Relaxed surfaces of HfO2 (Fm-3m)

Miller indices refer to the conventional cell with roughly a = 5.0 Å. A slab's termination, or an adsorbate's site, needn't be the most stable one. Unless it was free, the lattice is the bulk crystal's, which may come from another functional.

A (111) slab (3 Hf and 6 O atoms), relaxed in r2SCAN:
9
Lattice="3.5768 0 0 -1.7884 3.0976 0 0 0 22.3012" pbc="T T F"
O 1.788 1.033 7.486
Hf 0 0 8.272
O 0 2.065 9
O 0 0 10.414
Hf 0 2.065 11.151
O 1.788 1.033 11.887
O 0 2.065 13.301
Hf 1.788 1.033 14.029
O 0 0 14.815

A (111) slab with F added as an adsorbate (1 F, 9 Hf and 18 O atoms, net moment 1 μB), relaxed in r2SCAN with the first 15 atoms held:
28
Lattice="0 6.1953 0 -5.3653 3.0976 0 0 0 22.3012" pbc="T T F"
O -1.788 1.033 6.236
O -3.577 4.13 6.236
O 0 4.13 6.236
Hf 0 0 7.022
Hf -1.788 3.098 7.022
Hf -3.577 6.195 7.022
O -3.577 2.065 7.75
O 0 2.065 7.75
O -1.788 5.163 7.75
O 0 0 9.164
O -1.788 3.098 9.164
O -3.577 6.195 9.164
Hf -3.577 2.065 9.901
Hf 0 2.065 9.901
Hf -1.788 5.163 9.901
O -3.579 4.129 10.375
O -1.786 1.032 10.682
O -5.365 7.231 10.682
O -3.571 2.306 12.023
O -5.155 5.048 12.024
O -1.989 5.047 12.029
Hf -1.779 1.031 12.803
Hf -5.363 7.236 12.803
Hf -3.573 4.133 13.113
O -1.547 2.963 13.529
O -0.218 6.069 13.532
O -3.573 6.473 13.528
F -3.554 4.145 15.002

A (111) slab with F added as an adsorbate (1 F, 9 Hf and 18 O atoms, net moment 1 μB), relaxed in HSE06+D4 with the first 15 atoms held:
28
Lattice="0 6.1953 0 -5.3653 3.0976 0 0 0 22.3012" pbc="T T F"
O -1.788 1.033 6.236
O -3.577 4.13 6.236
O 0 4.13 6.236
Hf 0 0 7.022
Hf -1.788 3.098 7.022
Hf -3.577 6.195 7.022
O -3.577 2.065 7.75
O 0 2.065 7.75
O -1.788 5.163 7.75
O 0 0 9.164
O -1.788 3.098 9.164
O -3.577 6.195 9.164
Hf -3.577 2.065 9.901
Hf 0 2.065 9.901
Hf -1.788 5.163 9.901
O -3.579 4.129 10.347
O -1.788 1.036 10.671
O -5.362 7.226 10.671
O -3.576 2.357 11.984
O -5.113 5.018 11.984
O -1.994 5.045 12.001
Hf -1.767 1.023 12.782
Hf -5.364 7.25 12.782
Hf -3.552 4.145 13.129
O -1.539 2.964 13.478
O -0.213 6.072 13.516
O -3.568 6.48 13.477
F -3.527 4.161 15.019

A (111) slab (9 Hf and 18 O atoms), relaxed in HSE06+D4 with the first 15 atoms held:
27
Lattice="0 6.1953 0 -5.3653 3.0976 0 0 0 22.3012" pbc="T T F"
O -1.788 1.033 6.236
O -3.577 4.13 6.236
O 0 4.13 6.236
Hf 0 0 7.022
Hf -1.788 3.098 7.022
Hf -3.577 6.195 7.022
O -3.577 2.065 7.75
O 0 2.065 7.75
O -1.788 5.163 7.75
O 0 0 9.164
O -1.788 3.098 9.164
O -3.577 6.195 9.164
Hf -3.577 2.065 9.901
Hf 0 2.065 9.901
Hf -1.788 5.163 9.901
O -1.788 1.033 10.63
O -3.577 4.13 10.63
O 0 4.13 10.63
O -3.577 2.065 12.037
O 0 2.065 12.037
O -1.788 5.163 12.037
Hf -1.788 1.033 12.759
Hf -3.577 4.13 12.759
Hf 0 4.13 12.759
O 0 0 13.536
O -1.788 3.098 13.536
O -3.577 6.195 13.536
